Relaxed point defects in Sr3Ba3InScIr2O12 (R32)

Each is one defect in a periodic cell, named by the atoms that it adds and removes. Nearby atoms may have rearranged, and its site needn't be the most stable one. Unless it was free, the lattice is the bulk crystal's, which may come from another functional.

O in place of one In atom (Ba9In2Ir6O37Sc3Sr9, charge -4, atomic moments summing to 0.9 μB), loosely relaxed in r2SCAN:
66
Lattice="4.9684 -8.6056 0 -4.9684 -8.6056 0 0 0 -11.4535" pbc="T T T"
O -4.059 -10.175 -11.449
Sr -1.267 -2.658 -11.444
O 0.571 -12.976 -11.045
O -1.457 -11.333 -10.957
O 1.132 -10.334 -11.029
Ir -0.003 -5.782 -10.536
O -0.731 -15.517 -9.661
Sc 0.082 -11.478 -9.602
Ba 1.875 -8.268 -9.62
Ba -3.147 -6.052 -9.588
O 3.874 -9.94 -9.471
Ba 1.303 -2.81 -9.46
O -3.221 -8.667 -9.404
O 1.59 -5.532 -9.161
O -0.965 -4.454 -9.154
O -0.613 -7.204 -9.095
Ir -0.038 -17.129 -8.466
O 0.96 -12.706 -8.06
O -1.514 -11.624 -8.054
O 0.648 -10.015 -8.076
Sr -1.34 -14.291 -7.65
Sr 3.102 -11.195 -7.613
Sr -1.72 -8.883 -7.605
In -0.004 -5.709 -7.645
O 3.331 -8.314 -7.185
O -4.096 -7.218 -7.15
O 0.567 -1.395 -7.129
Ir 0.016 -11.443 -6.723
O -0.985 -7.024 -6.113
O 1.577 -5.865 -6.103
O -0.669 -4.243 -6.097
Sc -0.042 -17.136 -5.723
Ba 1.812 -13.993 -5.71
Ba 1.281 -8.567 -5.743
Ba 1.811 -3.141 -5.729
O -0.677 -12.903 -5.355
O -0.958 -10.146 -5.357
O 1.607 -11.263 -5.343
Ir -0.031 -5.734 -4.732
O 0.572 -15.645 -4.27
O -4.047 -9.799 -4.324
O 3.331 -8.674 -4.301
Sr -1.382 -2.943 -3.852
In -0.027 -11.456 -3.81
Sr -1.787 -8.28 -3.834
Sr 3.115 -5.985 -3.808
O 0.591 -7.183 -3.396
O -1.583 -5.568 -3.378
O 0.889 -4.499 -3.401
Ir 4.918 -8.53 -2.987
O 1.573 -11.677 -2.367
O -0.976 -12.745 -2.292
O -0.627 -9.993 -2.296
Ba -3.189 -11.129 -1.993
O -3.257 -8.322 -1.982
O -0.822 -1.547 -2.045
Ba 1.847 -8.908 -1.87
Sc -0.033 -5.806 -1.853
Ba 1.26 -14.367 -1.832
O 3.87 -7.12 -1.797
Ir 0.043 -11.493 -0.919
O 0.615 -4.403 -0.496
O 1.017 -6.982 -0.411
O -1.549 -6.139 -0.426
Sr -1.771 -14.138 0
Sr -2.027 -8.839 -0.009

Ba in place of one O atom (Ba10In3Ir6O35Sc3Sr9, charge +2), loosely relaxed in r2SCAN:
66
Lattice="4.9684 -8.6056 0 -4.9684 -8.6056 0 0 0 -11.4535" pbc="T T T"
O 0.555 -12.975 -11.129
O -1.542 -11.356 -10.995
O 1.062 -10.389 -10.978
Ir -0.066 -5.766 -10.514
Sr -0.81 -9.101 -10.181
O -0.598 -15.74 -9.976
O 4.109 -9.863 -9.998
O -3.254 -8.753 -9.995
Ba 2.031 -8.245 -9.562
Ba -3.118 -6.047 -9.557
Ba 1.284 -2.89 -9.554
Sc 0.052 -11.709 -9.538
O 1.579 -5.635 -9.193
O -0.923 -4.37 -9.166
O -0.704 -7.114 -8.981
Ir -4.907 -8.592 -8.592
O 0.472 -10.019 -8.227
O 0.964 -12.781 -8.051
O -1.563 -11.765 -8.129
Sr -1.334 -14.338 -7.589
Sr 3.171 -11.178 -7.625
In -0.001 -5.659 -7.597
Sr -2.001 -8.837 -7.44
O 3.443 -8.449 -7.282
O -4.062 -7.333 -7.167
O 0.643 -1.404 -7.192
Ir -0.032 -11.462 -6.793
O -0.992 -7.023 -6.088
O 1.574 -5.867 -6.082
O -0.706 -4.228 -6.072
Ba 1.284 -8.584 -5.827
Ba 1.801 -13.971 -5.709
Sc 4.916 -8.593 -5.677
Ba 1.793 -3.186 -5.702
O -1.001 -10.139 -5.485
O -0.676 -12.918 -5.398
O 1.561 -11.242 -5.411
Ir -0.054 -5.738 -4.71
O 3.375 -8.775 -4.34
O 0.603 -15.756 -4.207
O -4.021 -9.819 -4.185
Sr -1.889 -8.299 -4.208
In -0.062 -11.422 -3.901
Sr 3.081 -6.06 -3.842
Sr -1.372 -2.769 -3.844
O 0.588 -7.17 -3.39
O 0.86 -4.446 -3.379
O -1.601 -5.711 -3.33
Ir -4.929 -8.561 -2.768
O 1.519 -11.602 -2.384
O -0.743 -9.983 -2.401
O -1.045 -12.696 -2.348
Ba 1.118 -14.165 -2.031
Ba 1.784 -8.931 -1.953
Ba -3.215 -11.205 -1.9
Sc 0.013 -5.685 -1.934
O 3.812 -7.186 -1.611
O -0.789 -1.569 -1.621
Ba -1.877 -8.078 -1.166
Ir -0.041 -11.453 -0.958
O -1.616 -5.667 -0.476
O 0.652 -7.168 -0.404
O 0.719 -4.41 -0.401
In 4.905 -8.579 -0.108
Sr 3.144 -11.757 -0.029
Sr 3.12 -5.416 -0.008

Ba in place of one O atom (Ba10In3Ir6O35Sc3Sr9, charge +4), loosely relaxed in r2SCAN:
66
Lattice="4.9684 -8.6056 0 -4.9684 -8.6056 0 0 0 -11.4535" pbc="T T T"
Sr 3.119 -5.409 -11.388
Sr -1.849 -3.21 -11.382
In 4.414 -8.613 -11.286
O 0.631 -12.922 -11.116
O -1.518 -11.264 -10.974
O 1.105 -10.317 -10.961
Sr -0.662 -8.799 -10.842
Ir -0.041 -5.787 -10.541
O -3.536 -8.719 -10.35
O -0.774 -15.678 -9.809
O 3.901 -9.961 -9.772
Ba -3.162 -6.078 -9.565
Ba 1.291 -2.835 -9.571
Sc 0.042 -11.569 -9.508
Ba 1.881 -8.207 -9.281
O 1.545 -5.511 -9.203
O -0.988 -4.436 -9.222
O -0.676 -7.193 -9.076
Ir -4.928 -8.604 -8.569
O 0.934 -12.769 -8.052
O -1.55 -11.71 -8.09
O 0.561 -10.045 -8.101
Sr -1.314 -14.266 -7.606
Sr 3.133 -11.226 -7.639
Sr -1.817 -8.934 -7.588
In -0.029 -5.671 -7.638
O 0.737 -1.418 -7.258
O 3.524 -8.477 -7.182
O -3.964 -7.36 -7.236
Ir -0.01 -11.482 -6.733
O -0.924 -7.047 -6.149
O 1.597 -5.899 -6.125
O -0.684 -4.26 -6.089
Ba 1.811 -14.017 -5.769
Sc -4.886 -8.612 -5.778
Ba 1.357 -8.601 -5.761
Ba 1.816 -3.193 -5.756
O -0.952 -10.141 -5.411
O -0.652 -12.925 -5.314
O 1.58 -11.273 -5.348
Ir -0.006 -5.762 -4.747
O 3.467 -8.625 -4.284
O 0.768 -1.353 -4.252
O 0.702 -15.85 -4.232
Sr -1.707 -8.235 -4.189
Sr 3.085 -5.98 -3.897
Sr -1.331 -2.922 -3.91
In -0.069 -11.354 -3.848
O 0.634 -7.205 -3.435
O -1.562 -5.631 -3.368
O 0.915 -4.546 -3.381
Ir 4.886 -8.647 -2.912
O 1.547 -11.491 -2.362
O -1.016 -12.638 -2.318
O -0.845 -9.811 -2.151
Ba 1.167 -13.983 -2.122
Ba 1.788 -8.901 -1.952
Ba -3.21 -11.343 -1.941
Sc -0.002 -5.825 -1.919
O -0.764 -15.878 -1.487
O -0.607 -1.413 -1.47
Ba -2.758 -8.162 -1.257
Ir -0.015 -11.396 -0.905
O -1.589 -6.173 -0.458
O 0.553 -4.377 -0.453
O 0.979 -7.054 -0.367

Ba in place of one O atom (Ba10In3Ir6O35Sc3Sr9, charge -2), loosely relaxed in r2SCAN:
66
Lattice="4.9684 -8.6056 0 -4.9684 -8.6056 0 0 0 -11.4535" pbc="T T T"
O 0.638 -13.128 -11.09
O -1.511 -11.536 -10.888
O 1.127 -10.465 -10.897
Sr -0.894 -9.174 -10.452
Ir -0.011 -5.702 -10.538
O 4.046 -9.9 -9.94
O -0.729 -15.631 -9.759
O -3.106 -8.902 -9.612
Ba 1.969 -8.275 -9.589
Ba -3.127 -6.153 -9.612
Sc 0.08 -11.786 -9.5
Ba 1.283 -2.884 -9.523
O 1.576 -5.618 -9.165
O -0.95 -4.407 -9.163
O -0.628 -7.152 -9.091
Ir -4.957 -8.616 -8.551
O 0.493 -10.103 -8.258
O -1.565 -11.901 -8.118
O 1.011 -12.883 -8.031
Sr 3.147 -11.18 -7.66
Sr -1.335 -14.397 -7.597
In -0.006 -5.673 -7.627
Sr -2.019 -8.706 -7.543
O 3.338 -8.431 -7.321
O -4.112 -7.345 -7.152
O 0.554 -1.467 -7.196
Ir -0.033 -11.522 -6.816
O -1.011 -6.961 -6.11
O 1.56 -5.89 -6.091
O -0.681 -4.227 -6.102
O -1.149 -10.045 -5.876
Ba 1.199 -8.636 -5.886
Ba 1.787 -13.956 -5.717
Sc 4.836 -8.623 -5.687
Ba 1.831 -3.183 -5.741
O 1.662 -11.28 -5.561
O -0.685 -12.969 -5.394
Ir -0.052 -5.713 -4.725
O 3.208 -8.887 -4.476
O 0.545 -15.728 -4.346
O -3.975 -9.813 -4.312
Sr -1.88 -8.391 -4.294
Sr 3.076 -6.041 -3.85
Sr -1.418 -2.742 -3.852
In -0.115 -11.225 -3.846
O 0.598 -7.148 -3.407
O 0.89 -4.424 -3.397
O -1.6 -5.665 -3.342
Ir -4.871 -8.547 -2.93
O 1.687 -11.618 -2.16
Ba 1.025 -14.106 -2.103
O -1.131 -12.798 -2.132
Ba 1.776 -8.935 -1.971
Ba -3.141 -11.115 -1.893
Sc 0.056 -5.633 -1.936
O 3.849 -7.229 -1.715
O -0.681 -1.512 -1.682
O -0.81 -9.755 -1.422
Ba -2.051 -7.802 -1.327
Ir 0.01 -11.541 -0.802
O 0.858 -6.992 -0.453
O -1.547 -5.537 -0.489
O 0.738 -4.304 -0.406
In -4.91 -8.506 -0.097
Sr -1.753 -3.09 -0.069
Sr 3.125 -5.485 -0.003

Ba in place of one O atom (Ba10In3Ir6O35Sc3Sr9, charge -4), loosely relaxed in r2SCAN:
66
Lattice="4.9684 -8.6056 0 -4.9684 -8.6056 0 0 0 -11.4535" pbc="T T T"
Sr -1.722 -14.179 -11.425
Sr -1.314 -8.608 -11.332
O 0.624 -13.068 -11.002
O 1.103 -10.347 -10.957
O -1.483 -11.287 -10.936
Ir 0.012 -5.751 -10.519
O -3.368 -8.855 -9.818
Ba 2.156 -8.338 -9.784
O 4.005 -10.122 -9.617
Ba 1.332 -2.908 -9.634
Sc 0.094 -11.574 -9.539
Ba -3.118 -6.139 -9.516
O -0.653 -15.55 -9.406
O 1.804 -5.652 -9.397
O -1.125 -4.326 -9.388
O -0.664 -7.335 -9.265
Ir 0.017 -0.068 -8.462
O 0.843 -10.119 -8.235
O -1.491 -11.628 -8.084
O 0.97 -12.837 -8.023
Sr -2.053 -9.095 -7.754
In 0.006 -5.015 -7.66
Sr -1.386 -14.25 -7.567
Sr 3.099 -11.115 -7.576
O -3.858 -7.425 -7.197
O 0.725 -1.594 -7.224
Ba 0.577 -7.824 -7.111
O 3.451 -8.556 -6.959
Ir 0.104 -11.41 -6.775
O -0.794 -9.778 -5.814
Sc -4.72 -8.649 -5.793
Ba 1.811 -13.993 -5.688
O -1.243 -7.058 -5.722
O 1.867 -6.157 -5.67
O -0.723 -4.132 -5.69
O -0.628 -12.974 -5.566
Ba -3.045 -11.834 -5.639
O 1.758 -11.239 -5.431
Ba 2.046 -8.814 -4.721
Ir 0.015 -5.816 -4.594
O 0.44 -15.749 -4.351
O -3.893 -9.856 -4.291
In -0.125 -11.355 -3.784
Sr 3.241 -5.707 -3.76
Sr -1.722 -8.41 -3.707
Sr -1.339 -3.136 -3.627
O -1.559 -5.617 -3.286
O 0.983 -4.523 -3.278
Ir 4.677 -8.702 -3.209
O 0.584 -7.285 -3.227
O 1.664 -11.755 -2.165
O 3.726 -7.23 -2.08
Ba 1.258 -14.468 -1.9
O -1.016 -12.899 -1.949
Ba -3.057 -11.094 -1.875
O -0.604 -9.819 -1.836
Sc 0.035 -5.785 -1.826
O -0.67 -1.667 -1.803
Ba 1.874 -9.011 -1.608
O -3.1 -8.402 -1.435
Ir 0.052 -11.532 -0.819
O 0.965 -7.021 -0.353
O -1.556 -5.875 -0.409
O 0.662 -4.309 -0.409
In 0.022 -17.166 -0.205
Sr -1.782 -3.204 0.001

Ba in place of one O atom (Ba10In3Ir6O35Sc3Sr9, charge +1, atomic moments summing to 0.8 μB), relaxed in r2SCAN:
66
Lattice="4.9684 -8.6056 0 -4.9684 -8.6056 0 0 0 -11.4535" pbc="T T T"
O 0.561 -12.98 -11.135
O -1.536 -11.359 -11.003
O 1.066 -10.394 -10.987
Ir -0.05 -5.748 -10.516
Sr -0.817 -9.096 -10.169
O 4.107 -9.861 -9.987
O -0.63 -15.684 -9.881
O -3.122 -8.806 -9.66
Ba 2.037 -8.246 -9.589
Ba -3.116 -6.079 -9.575
Ba 1.288 -2.871 -9.561
Sc 0.053 -11.717 -9.547
O 1.583 -5.616 -9.192
O -0.929 -4.367 -9.17
O -0.666 -7.102 -8.981
Ir -4.925 -8.596 -8.547
O 0.479 -10.04 -8.233
O 0.968 -12.793 -8.062
O -1.562 -11.793 -8.136
Sr -1.337 -14.356 -7.61
Sr 3.163 -11.166 -7.64
In -0.003 -5.647 -7.599
Sr -2.027 -8.836 -7.413
O 3.38 -8.432 -7.291
O 0.599 -1.429 -7.172
O -4.085 -7.335 -7.141
Ir -0.036 -11.48 -6.798
O -1.008 -7.009 -6.084
O 1.564 -5.864 -6.083
O -0.716 -4.224 -6.074
Ba 1.244 -8.586 -5.854
Ba 1.793 -13.97 -5.715
Sc 4.868 -8.597 -5.682
Ba 1.791 -3.195 -5.713
O -1.008 -10.161 -5.481
O -0.682 -12.927 -5.398
O 1.551 -11.251 -5.418
Ir -0.06 -5.733 -4.71
O 3.293 -8.806 -4.392
O 0.574 -15.744 -4.257
O -4.022 -9.818 -4.241
Sr -1.909 -8.304 -4.207
In -0.06 -11.432 -3.901
Sr 3.081 -6.074 -3.851
Sr -1.379 -2.753 -3.856
O 0.604 -7.161 -3.397
O 0.856 -4.438 -3.382
O -1.607 -5.726 -3.328
Ir -4.916 -8.56 -2.834
O -1.042 -12.703 -2.351
O 1.527 -11.611 -2.386
O -0.731 -9.989 -2.41
Ba 1.111 -14.195 -2.021
Ba 1.807 -8.925 -1.956
Ba -3.219 -11.178 -1.908
Sc 0.019 -5.682 -1.934
O -0.762 -1.56 -1.65
O 3.831 -7.187 -1.636
Ba -1.881 -8.07 -1.177
Ir -0.034 -11.458 -0.965
O -1.6 -5.654 -0.48
O 0.699 -7.132 -0.41
O 0.724 -4.391 -0.41
In 0.032 -17.143 -0.087
Sr 3.125 -5.43 -0.012
Sr -1.798 -3.125 -0.044

Ba in place of one O atom (Ba10In3Ir6O35Sc3Sr9, charge -1, atomic moments summing to 0.8 μB), loosely relaxed in r2SCAN:
66
Lattice="4.9684 -8.6056 0 -4.9684 -8.6056 0 0 0 -11.4535" pbc="T T T"
Sr 3.136 -5.482 -11.411
O 0.625 -13.088 -11.047
O -1.528 -11.47 -10.861
O 1.07 -10.399 -10.887
Sr -1.017 -9.056 -10.657
Ir 0.004 -5.709 -10.527
O 4.115 -9.858 -10.01
O -0.619 -15.732 -9.878
O -3.241 -8.869 -9.688
Ba 1.962 -8.31 -9.571
Ba -3.099 -6.108 -9.596
Sc 0.063 -11.714 -9.474
Ba 1.279 -2.907 -9.485
O 1.605 -5.637 -9.158
O -0.62 -7.17 -9.13
O -0.936 -4.414 -9.147
Ir 0.001 -0.03 -8.533
O 0.502 -10.082 -8.203
O -1.556 -11.911 -8.102
O 1.028 -12.872 -8.024
Sr -1.921 -8.757 -7.707
Sr -1.321 -14.413 -7.598
Sr 3.133 -11.207 -7.622
In 0.001 -5.709 -7.622
O 3.323 -8.449 -7.27
O 0.526 -1.474 -7.163
O -4.073 -7.409 -7.104
Ir -0.028 -11.539 -6.803
O -1.021 -6.974 -6.123
O 1.556 -5.949 -6.089
O -0.678 -4.252 -6.114
O -1.19 -10.084 -5.953
Ba 1.176 -8.642 -5.784
Ba 1.813 -3.244 -5.756
Ba 1.786 -13.953 -5.683
Sc 4.787 -8.63 -5.706
O 1.666 -11.273 -5.522
O -0.691 -13.018 -5.413
Ir -0.046 -5.703 -4.716
Sr -2.164 -8.547 -4.631
O 3.248 -8.719 -4.352
O 0.616 -15.789 -4.258
O -4.159 -9.91 -4.277
In -0.154 -11.237 -3.811
Sr 3.097 -6.046 -3.829
Sr -1.421 -2.784 -3.821
O 0.976 -4.436 -3.423
O 0.576 -7.1 -3.328
O -1.545 -5.386 -3.311
Ir -4.923 -8.59 -2.835
O 1.618 -11.595 -2.166
O -1.116 -12.803 -2.102
Ba 1.045 -14.1 -2.004
Ba -3.124 -11.118 -1.886
Ba 1.81 -8.921 -1.928
Ba -1.796 -7.708 -1.855
Sc 0.118 -5.532 -1.903
O 3.891 -7.224 -1.617
O -0.721 -1.552 -1.622
O -0.801 -9.761 -1.46
Ir -0.011 -11.521 -0.78
O -1.55 -5.629 -0.459
O 0.854 -6.985 -0.449
O 0.736 -4.266 -0.373
In -4.785 -8.528 -0.093
Sr -1.782 -3.102 -0.036

Ba in place of one O atom (Ba10In3Ir6O35Sc3Sr9, charge -3, atomic moments summing to 0.7 μB), loosely relaxed in r2SCAN:
66
Lattice="4.9684 -8.6056 0 -4.9684 -8.6056 0 0 0 -11.4535" pbc="T T T"
Sr -1.718 -14.126 -11.442
Sr -1.781 -3.208 -11.442
Sr -1.251 -8.661 -11.333
O 0.632 -13.029 -11.006
O -1.467 -11.295 -10.967
O 1.083 -10.329 -10.97
Ir 0.016 -5.75 -10.527
O -3.31 -8.857 -9.752
Ba 2.187 -8.331 -9.782
O 4.008 -10.127 -9.6
Ba 1.344 -2.888 -9.633
Sc 0.094 -11.552 -9.536
Ba -3.109 -6.144 -9.517
O -0.646 -15.546 -9.404
O 1.821 -5.664 -9.416
O -1.127 -4.321 -9.383
O -0.659 -7.345 -9.289
Ir 0.025 -0.066 -8.443
O 0.829 -10.108 -8.212
O -1.481 -11.601 -8.074
O 0.955 -12.815 -8.024
Sr -2.031 -9.083 -7.654
In 0.014 -4.976 -7.685
Sr -1.356 -14.222 -7.576
Sr 3.08 -11.095 -7.562
Ba 0.622 -7.769 -7.181
O -3.873 -7.419 -7.18
O 0.729 -1.582 -7.203
O 3.429 -8.56 -6.954
Ir 0.106 -11.409 -6.752
Sc -4.755 -8.643 -5.783
O -1.22 -7.117 -5.761
Ba 1.825 -14.023 -5.696
O 1.872 -6.148 -5.689
O -0.767 -4.146 -5.724
Ba -3.092 -11.852 -5.635
O -0.756 -9.894 -5.6
O -0.611 -12.896 -5.462
O 1.656 -11.278 -5.311
Ba 1.994 -8.83 -4.732
Ir 0.005 -5.832 -4.616
O 0.424 -15.744 -4.333
O -3.978 -9.872 -4.276
In -0.125 -11.412 -3.793
Sr 3.214 -5.75 -3.751
Sr -1.76 -8.387 -3.708
Sr -1.326 -3.14 -3.639
O -1.568 -5.64 -3.309
O 0.953 -4.531 -3.296
Ir 4.64 -8.681 -3.183
O 0.593 -7.276 -3.236
O 1.582 -11.725 -2.293
O -0.956 -12.83 -2.073
O -0.546 -9.929 -2.063
O 3.742 -7.197 -2
Ba 1.27 -14.481 -1.892
Ba -3.099 -11.101 -1.889
Sc 0.024 -5.786 -1.824
O -0.706 -1.663 -1.795
Ba 1.895 -8.993 -1.61
O -3.027 -8.433 -1.44
Ir 0.068 -11.525 -0.856
O 0.951 -7.028 -0.359
O -1.561 -5.851 -0.41
O 0.674 -4.308 -0.416
In -4.874 -8.568 -0.188

Ba in place of one Ir atom (Ba10In3Ir5O36Sc3Sr9, charge -1), loosely relaxed in r2SCAN:
66
Lattice="4.9684 -8.6056 0 -4.9684 -8.6056 0 0 0 -11.4535" pbc="T T T"
In 4.965 -8.606 -11.292
O 0.724 -12.843 -11.07
O -1.547 -11.418 -11.068
O 0.822 -10.163 -11.067
Ir -0.001 -5.737 -10.637
O -0.74 -15.545 -9.959
O 3.893 -10.076 -9.963
O -3.163 -8.798 -9.962
Ba 1.835 -8.254 -9.719
Ba -3.106 -6.074 -9.729
Ba 1.264 -2.879 -9.734
Sc 0 -11.474 -9.622
O -0.605 -7.211 -9.277
O 1.574 -5.52 -9.274
O -0.977 -4.479 -9.273
Ba 4.966 -8.607 -8.17
O 0.779 -12.881 -8.141
O -1.609 -11.446 -8.142
O 0.828 -10.099 -8.144
Sr -1.511 -13.999 -7.731
Sr 2.94 -11.52 -7.728
Sr -1.429 -8.903 -7.73
In -0.001 -5.737 -7.721
Ir -0.001 -11.475 -6.779
O -3.246 -8.316 -6.363
O 3.853 -7.259 -6.364
O -0.612 -1.635 -6.36
O -0.714 -7.113 -6.187
O 1.549 -5.666 -6.188
O -0.836 -4.429 -6.184
Ba 1.551 -8.598 -5.78
Ba -3.252 -5.645 -5.771
Ba 1.698 -2.964 -5.783
O -0.754 -12.845 -5.426
O 1.562 -11.441 -5.426
O -0.811 -10.134 -5.428
Sc 4.965 -8.603 -5.275
Ir 0.002 -5.736 -4.824
Sr -1.841 -8.334 -4.076
Sr 3.17 -6.03 -4.079
Sr -1.332 -2.844 -4.075
O 0.576 -15.666 -3.967
O -3.922 -9.876 -3.967
O 3.343 -8.878 -3.966
In -0.003 -11.475 -3.867
O 0.793 -7.108 -3.476
O -1.583 -5.734 -3.477
O 0.793 -4.364 -3.476
Ir 4.967 -8.604 -2.673
O -0.932 -12.802 -2.357
O 1.614 -11.614 -2.358
O -0.689 -10.003 -2.358
Sc 0 -5.737 -2.054
Ba 1.297 -14.335 -1.92
Ba -3.132 -11.161 -1.908
Ba 1.829 -8.923 -1.919
O -3.387 -8.399 -1.376
O 3.997 -7.332 -1.378
O -0.62 -1.475 -1.382
Ir 0 -11.474 -0.983
O 0.926 -6.978 -0.521
O -1.537 -5.922 -0.524
O 0.609 -4.314 -0.521
Sr -1.317 -8.598 -0.123
Sr 3.133 -5.441 -0.125
Sr -1.821 -3.17 -0.131

Ba in place of one In atom (Ba10In2Ir6O36Sc3Sr9, charge -1), relaxed in r2SCAN:
66
Lattice="4.9684 -8.6056 0 -4.9684 -8.6056 0 0 0 -11.4535" pbc="T T T"
O 0.632 -12.917 -11.027
O -1.558 -11.3 -11.026
O 0.937 -10.212 -11.025
Ir 0.003 -5.74 -10.527
O -0.752 -15.538 -9.666
O 3.901 -10.098 -9.667
O -3.14 -8.791 -9.668
Sc 0.005 -11.475 -9.556
Ba 1.846 -8.287 -9.511
Ba -3.13 -6.062 -9.509
Ba 1.29 -2.866 -9.51
O -0.621 -7.214 -9.151
O 1.587 -5.542 -9.147
O -0.961 -4.465 -9.149
Ir -4.966 -8.608 -8.486
O 0.941 -12.724 -8.075
O -1.547 -11.663 -8.076
O 0.617 -10.037 -8.073
Sr -1.326 -14.313 -7.619
Sr 3.126 -11.205 -7.62
Sr -1.791 -8.908 -7.621
In -0.002 -5.739 -7.627
O 3.399 -8.437 -7.179
O -4.033 -7.33 -7.178
O 0.641 -1.449 -7.179
Ir 0.003 -11.475 -6.725
O -0.948 -7.041 -6.103
O 1.604 -5.911 -6.102
O -0.653 -4.263 -6.099
Sc -4.965 -8.607 -5.727
Ba 1.295 -8.607 -5.726
Ba -3.13 -5.421 -5.727
Ba 1.839 -3.188 -5.728
O -0.652 -12.951 -5.355
O 1.604 -11.304 -5.351
O -0.948 -10.172 -5.353
Ir 0.002 -5.739 -4.73
O 0.641 -15.765 -4.274
O -4.033 -9.885 -4.276
O 3.399 -8.777 -4.276
In 0 -11.474 -3.828
Sr -1.79 -8.307 -3.834
Sr 3.126 -6.01 -3.836
Sr -1.326 -2.902 -3.834
O 0.616 -7.176 -3.38
O -1.548 -5.551 -3.379
O 0.94 -4.49 -3.379
Ir -4.965 -8.607 -2.969
O -0.961 -12.749 -2.307
O 1.588 -11.673 -2.306
O -0.621 -10.001 -2.303
Ba 1.29 -14.348 -1.944
Ba -3.13 -11.153 -1.944
Ba 1.846 -8.928 -1.945
Sc 0.005 -5.74 -1.898
O -3.14 -8.425 -1.788
O 3.9 -7.116 -1.788
O -0.751 -1.676 -1.787
Ir 0.003 -11.476 -0.927
O 0.936 -7.004 -0.428
O -1.558 -5.917 -0.429
O 0.632 -4.298 -0.426
Sr -1.845 -14.009 -0.002
Sr -1.269 -8.608 0.001
Sr -1.846 -3.206 0
Ba -0.001 0 -0.001

Sr in place of one O atom (Ba9In3Ir6O35Sc3Sr10, charge +2), relaxed in r2SCAN:
66
Lattice="4.9684 -8.6056 0 -4.9684 -8.6056 0 0 0 -11.4535" pbc="T T T"
Sr -1.816 -14.024 -11.407
O 0.564 -12.957 -11.09
O -1.541 -11.35 -10.972
O 1.035 -10.358 -10.965
Sr -0.935 -8.986 -10.549
Ir -0.064 -5.778 -10.516
O -0.588 -15.756 -9.96
O 4.129 -9.859 -10.01
O -3.264 -8.787 -9.846
Ba -3.122 -6.05 -9.552
Sc 0.032 -11.636 -9.507
Ba 1.988 -8.293 -9.545
Ba 1.283 -2.907 -9.525
O 1.586 -5.661 -9.186
O -0.909 -4.396 -9.153
O -0.693 -7.167 -9.04
Ir -4.928 -8.607 -8.561
O 0.448 -10.002 -8.199
O -1.571 -11.788 -8.088
O 0.972 -12.759 -8.044
Sr -1.338 -14.351 -7.595
Sr 3.161 -11.199 -7.613
Sr -1.925 -8.903 -7.566
In -0.005 -5.706 -7.604
O 3.402 -8.453 -7.246
O 0.617 -1.426 -7.172
O -4.055 -7.358 -7.141
Ir -0.033 -11.469 -6.768
O -0.974 -7.048 -6.108
O 1.563 -5.868 -6.066
O -0.724 -4.267 -6.069
Ba 1.278 -8.588 -5.765
Ba 1.793 -13.968 -5.707
Sc 4.893 -8.598 -5.702
Ba 1.781 -3.206 -5.706
O -1.008 -10.163 -5.464
O -0.669 -12.916 -5.366
O 1.559 -11.238 -5.382
Ir -0.061 -5.763 -4.699
Sr -2.035 -8.348 -4.364
O 3.396 -8.77 -4.269
O 0.58 -15.751 -4.219
O -4.055 -9.831 -4.195
In -0.069 -11.397 -3.863
Sr 3.097 -6.047 -3.829
Sr -1.356 -2.752 -3.833
O 0.824 -4.411 -3.389
O 0.649 -7.14 -3.346
O -1.602 -5.842 -3.288
Ir -4.933 -8.555 -2.775
O 1.52 -11.586 -2.366
O -1.045 -12.676 -2.335
O -0.76 -9.918 -2.294
Ba 1.095 -14.155 -1.989
Ba -3.191 -11.161 -1.875
Ba 1.832 -8.927 -1.911
Sc 0.063 -5.623 -1.919
Sr -1.673 -7.807 -1.603
O 3.848 -7.17 -1.588
O -0.751 -1.563 -1.6
Ir -0.038 -11.452 -0.927
O -1.628 -5.704 -0.458
O 0.551 -7.206 -0.442
O 0.731 -4.392 -0.389
In -4.884 -8.564 -0.094
Sr 3.152 -11.743 0.001

Sr in place of one O atom (Ba9In3Ir6O35Sc3Sr10, charge +4), loosely relaxed in r2SCAN:
66
Lattice="4.9684 -8.6056 0 -4.9684 -8.6056 0 0 0 -11.4535" pbc="T T T"
Sr -1.839 -13.979 -11.364
Sr 3.106 -11.823 -11.364
In 4.449 -8.71 -11.27
O 0.644 -12.915 -11.12
O -1.527 -11.3 -10.95
O 1.081 -10.302 -10.959
Sr -0.709 -8.774 -10.928
Ir -0.037 -5.803 -10.549
O -3.495 -8.758 -10.407
O -0.769 -15.713 -9.856
O 3.896 -9.995 -9.742
Ba -3.163 -6.09 -9.577
Sc 0.037 -11.551 -9.492
Ba 1.285 -2.854 -9.537
Ba 1.869 -8.209 -9.303
O 1.544 -5.512 -9.212
O -1.002 -4.46 -9.226
O -0.669 -7.214 -9.092
Ir -4.922 -8.602 -8.57
O 0.908 -12.777 -8.051
O -1.56 -11.668 -8.073
O 0.607 -10.05 -8.084
Sr -1.324 -14.26 -7.607
Sr 3.121 -11.237 -7.611
Sr -1.787 -8.919 -7.57
In -0.035 -5.686 -7.641
O -3.936 -7.355 -7.267
O 3.535 -8.408 -7.203
O 0.725 -1.406 -7.24
Ir -0.011 -11.473 -6.722
O -0.9 -7.059 -6.124
O 1.602 -5.864 -6.129
O -0.694 -4.264 -6.088
Ba 1.799 -14.026 -5.774
Sc -4.886 -8.592 -5.776
Ba 1.393 -8.615 -5.75
Ba 1.793 -3.137 -5.727
O -0.923 -10.133 -5.386
O -0.695 -12.888 -5.341
O 1.558 -11.314 -5.334
Ir 0.004 -5.748 -4.753
O 3.567 -9.184 -4.393
O 0.319 -15.65 -4.304
O -3.893 -9.65 -4.157
Sr -1.661 -8.259 -4.104
Sr 3.045 -5.85 -3.927
Sr -1.362 -2.973 -3.862
In -0.086 -11.382 -3.839
O 0.73 -7.167 -3.444
O -1.561 -5.701 -3.386
O 0.854 -4.467 -3.381
Ir 4.789 -8.517 -2.963
O 1.506 -11.481 -2.358
O -1.047 -12.643 -2.291
Ba 1.225 -13.974 -2.124
O -0.91 -9.749 -2.058
Ba 1.758 -8.934 -1.965
Ba -3.251 -11.274 -1.902
Sc 0.008 -5.829 -1.916
O -0.686 -1.393 -1.518
O -0.399 -15.935 -1.44
Sr -2.8 -8.179 -1.179
Ir -0.04 -11.396 -0.888
O -1.587 -6.268 -0.501
O 0.52 -4.371 -0.457
O 1.034 -7.037 -0.387
